Relaxed structures from a DFT study of Cu at the Σ5 (310)[001] symmetric tilt grain boundary in bcc Mo

They can include metastable forms and reference structures, such as a clean host or a free molecule. Learned potentials proposed many of the starting structures, and made any amorphous part.

A slab (CuMo129), relaxed in r2SCAN with the first 15 atoms held:
130
Lattice="7.8769 4.9818 0 -7.8769 4.9818 0 0 0 37.72" pbc="T T F"
Mo -1.161 1.522 17.173
Mo 1.989 1.522 17.173
Mo -2.737 6.504 17.173
Mo 0.414 6.504 17.173
Mo 3.565 6.504 17.173
Mo -4.721 4.457 18.357
Mo -1.57 4.457 18.357
Mo 1.581 4.457 18.357
Mo 4.732 4.457 18.357
Mo 0.005 9.439 18.357
Mo -1.973 1.498 19.564
Mo 1.178 1.498 19.564
Mo -3.548 6.48 19.564
Mo -0.397 6.48 19.564
Mo 2.754 6.48 19.564
Mo 0.32 3.377 6.487
Mo 3.465 3.378 6.487
Mo -2.916 3.451 6.511
Mo -1.181 8.43 6.508
Cu 1.893 8.475 6.547
Mo 1.89 1.518 7.259
Mo -1.266 1.58 7.296
Mo 0.275 6.505 7.343
Mo 3.502 6.502 7.346
Mo -2.833 6.562 7.296
Mo -1.275 4.492 8.231
Mo 1.89 4.487 8.228
Mo 5.055 4.491 8.231
Mo -4.386 4.532 8.286
Mo 0.287 9.513 8.285
Mo 1.893 7.478 9.238
Mo -2.844 2.48 9.295
Mo 0.317 2.503 9.282
Mo 3.466 2.505 9.282
Mo -1.247 7.46 9.295
Mo -5.984 5.485 10.26
Mo -2.826 5.483 10.268
Mo 0.318 5.486 10.271
Mo 3.469 5.486 10.274
Mo 6.613 5.483 10.267
Mo -4.411 3.502 11.269
Mo -1.257 3.504 11.265
Mo 1.896 3.501 11.267
Mo 5.049 3.504 11.265
Mo 0.325 8.483 11.27
Mo 1.89 6.495 12.248
Mo 0.314 1.511 12.26
Mo -4.413 6.494 12.261
Mo -1.258 6.494 12.272
Mo 5.037 6.493 12.272
Mo -5.986 4.5 13.26
Mo -2.836 4.503 13.256
Mo 0.316 4.498 13.26
Mo 3.466 4.498 13.261
Mo 6.618 4.504 13.256
Mo -1.255 2.518 14.249
Mo -2.832 7.499 14.248
Mo 0.318 7.496 14.247
Mo 3.47 7.497 14.246
Mo 1.895 2.515 14.25
Mo 0.326 0.51 15.246
Mo -4.4 5.491 15.246
Mo 1.901 5.491 15.244
Mo -1.248 5.491 15.252
Mo 5.051 5.49 15.252
Mo -2.842 3.519 16.248
Mo 0.309 3.519 16.248
Mo 3.46 3.519 16.249
Mo -1.265 8.501 16.249
Mo 1.885 8.501 16.25
Mo -3.456 3.494 20.467
Mo -0.305 3.494 20.467
Mo 2.846 3.493 20.467
Mo -1.88 8.475 20.467
Mo 1.271 8.476 20.467
Mo -0.319 0.481 21.474
Mo -5.045 5.463 21.474
Mo -1.894 5.463 21.474
Mo 1.257 5.463 21.473
Mo 4.407 5.463 21.474
Mo -1.888 2.494 22.485
Mo 1.263 2.494 22.485
Mo -3.463 7.476 22.485
Mo -0.312 7.476 22.485
Mo 2.839 7.476 22.485
Mo -6.609 4.479 23.461
Mo -3.458 4.48 23.461
Mo -0.308 4.479 23.462
Mo 2.843 4.479 23.461
Mo 5.994 4.479 23.461
Mo -0.308 1.489 24.46
Mo -5.034 6.471 24.46
Mo -1.884 6.471 24.46
Mo 1.267 6.471 24.459
Mo 4.418 6.471 24.46
Mo -5.041 3.487 25.463
Mo -1.89 3.487 25.463
Mo 1.26 3.487 25.463
Mo 4.411 3.487 25.463
Mo -0.315 8.469 25.463
Mo -6.616 5.473 26.452
Mo -3.465 5.473 26.452
Mo -0.314 5.473 26.452
Mo 2.836 5.473 26.452
Mo 5.987 5.473 26.452
Mo -3.46 2.473 27.462
Mo -0.309 2.473 27.462
Mo 2.841 2.473 27.462
Mo -1.885 7.455 27.462
Mo 1.266 7.455 27.462
Mo -5.035 4.468 28.431
Mo -1.884 4.468 28.431
Mo 1.267 4.468 28.431
Mo 4.417 4.468 28.431
Mo -0.309 9.45 28.431
Mo -1.885 1.493 29.476
Mo 1.266 1.493 29.476
Mo -3.46 6.475 29.476
Mo -0.309 6.475 29.476
Mo 2.842 6.475 29.476
Mo -3.465 3.54 30.438
Mo -0.314 3.541 30.438
Mo 2.837 3.541 30.438
Mo -1.889 8.522 30.438
Mo 1.261 8.522 30.438
Mo -0.31 0.396 31.229
Mo -5.036 5.378 31.229
Mo -1.885 5.378 31.229
Mo 1.266 5.378 31.229
Mo 4.417 5.378 31.229

A slab (CuMo130), relaxed in r2SCAN with the first 15 atoms held:
131
Lattice="7.8769 4.9818 0 -7.8769 4.9818 0 0 0 37.72" pbc="T T F"
Mo -1.161 1.522 17.173
Mo 1.989 1.522 17.173
Mo -2.737 6.504 17.173
Mo 0.414 6.504 17.173
Mo 3.565 6.504 17.173
Mo -4.721 4.457 18.357
Mo -1.57 4.457 18.357
Mo 1.581 4.457 18.357
Mo 4.732 4.457 18.357
Mo 0.005 9.439 18.357
Mo -1.973 1.498 19.564
Mo 1.178 1.498 19.564
Mo -3.548 6.48 19.564
Mo -0.397 6.48 19.564
Mo 2.754 6.48 19.564
Mo -2.821 3.404 6.493
Mo 0.329 3.404 6.493
Mo 3.48 3.404 6.493
Mo -1.246 8.386 6.493
Mo 1.905 8.386 6.493
Mo -1.249 1.568 7.282
Mo 1.901 1.568 7.282
Mo -2.825 6.55 7.282
Mo 0.326 6.55 7.282
Mo 3.477 6.55 7.282
Mo -4.401 4.502 8.246
Mo -1.251 4.502 8.246
Mo 1.9 4.502 8.246
Mo 5.051 4.502 8.246
Mo 0.325 9.484 8.246
Mo -2.823 2.495 9.29
Mo 0.328 2.495 9.29
Mo 3.478 2.495 9.29
Mo -1.248 7.477 9.29
Mo 1.903 7.477 9.29
Mo -5.975 5.484 10.257
Mo -2.825 5.484 10.257
Mo 0.326 5.484 10.257
Mo 3.477 5.484 10.257
Mo 6.628 5.484 10.257
Mo -4.398 3.502 11.271
Mo -1.247 3.502 11.271
Mo 1.904 3.502 11.271
Mo 5.055 3.502 11.271
Mo 0.328 8.484 11.271
Mo 0.322 1.513 12.265
Mo -4.404 6.495 12.265
Mo -1.254 6.495 12.265
Mo 1.897 6.495 12.265
Mo 5.048 6.495 12.265
Mo -5.98 4.504 13.257
Mo -2.829 4.504 13.258
Mo 0.321 4.504 13.258
Mo 3.472 4.504 13.258
Mo 6.623 4.504 13.257
Mo -1.251 2.518 14.249
Mo 1.899 2.518 14.249
Mo -2.827 7.5 14.249
Mo 0.324 7.5 14.249
Mo 3.475 7.5 14.249
Mo 0.328 0.509 15.247
Mo -4.398 5.491 15.247
Mo -1.247 5.491 15.247
Mo 1.904 5.491 15.247
Mo 5.055 5.491 15.247
Mo -2.84 3.519 16.249
Mo 0.311 3.519 16.249
Mo 3.462 3.519 16.249
Mo -1.265 8.501 16.249
Mo 1.886 8.501 16.249
Mo -3.458 3.494 20.468
Mo -0.306 3.494 20.467
Mo 2.844 3.494 20.467
Mo -1.881 8.476 20.469
Mo 1.269 8.475 20.467
Mo -0.321 0.481 21.473
Mo -5.048 5.463 21.473
Mo -1.896 5.463 21.473
Mo 1.255 5.463 21.475
Mo 4.405 5.463 21.473
Mo -1.891 2.495 22.483
Mo 1.261 2.495 22.486
Mo -3.465 7.476 22.483
Mo -0.315 7.477 22.485
Mo 2.835 7.477 22.485
Mo -6.612 4.481 23.462
Mo -3.462 4.481 23.463
Mo -0.311 4.48 23.461
Mo 2.84 4.48 23.461
Mo 5.991 4.481 23.463
Mo -0.311 1.489 24.459
Mo -5.039 6.471 24.459
Mo -1.888 6.472 24.456
Mo 1.263 6.473 24.463
Mo 4.415 6.472 24.456
Mo -5.046 3.488 25.465
Mo -1.895 3.487 25.456
Mo 1.256 3.487 25.465
Mo 4.406 3.487 25.456
Mo -0.319 8.47 25.465
Mo -6.621 5.473 26.458
Mo -3.47 5.475 26.453
Mo -0.318 5.475 26.454
Mo 2.83 5.475 26.454
Mo 5.983 5.476 26.454
Mo -3.47 2.474 27.454
Mo -0.316 2.478 27.463
Mo 2.838 2.478 27.463
Mo -1.885 7.456 27.454
Mo 1.261 7.455 27.473
Mo -5.042 4.467 28.439
Mo -1.898 4.475 28.415
Mo 1.261 4.471 28.436
Mo 4.42 4.475 28.415
Mo -0.313 9.449 28.439
Mo -1.894 1.496 29.471
Mo 1.261 1.479 29.461
Mo -3.463 6.477 29.469
Mo -0.311 6.474 29.483
Mo 2.831 6.473 29.484
Mo -3.471 3.52 30.42
Mo -0.368 3.554 30.445
Mo 2.878 3.553 30.447
Mo -1.898 8.501 30.419
Mo 1.255 8.538 30.465
Mo -1.929 5.388 31.23
Mo 4.448 5.386 31.23
Mo -0.328 0.402 31.257
Mo 1.259 5.323 31.258
Mo -5.032 5.384 31.257
Cu 1.255 2.408 32.057
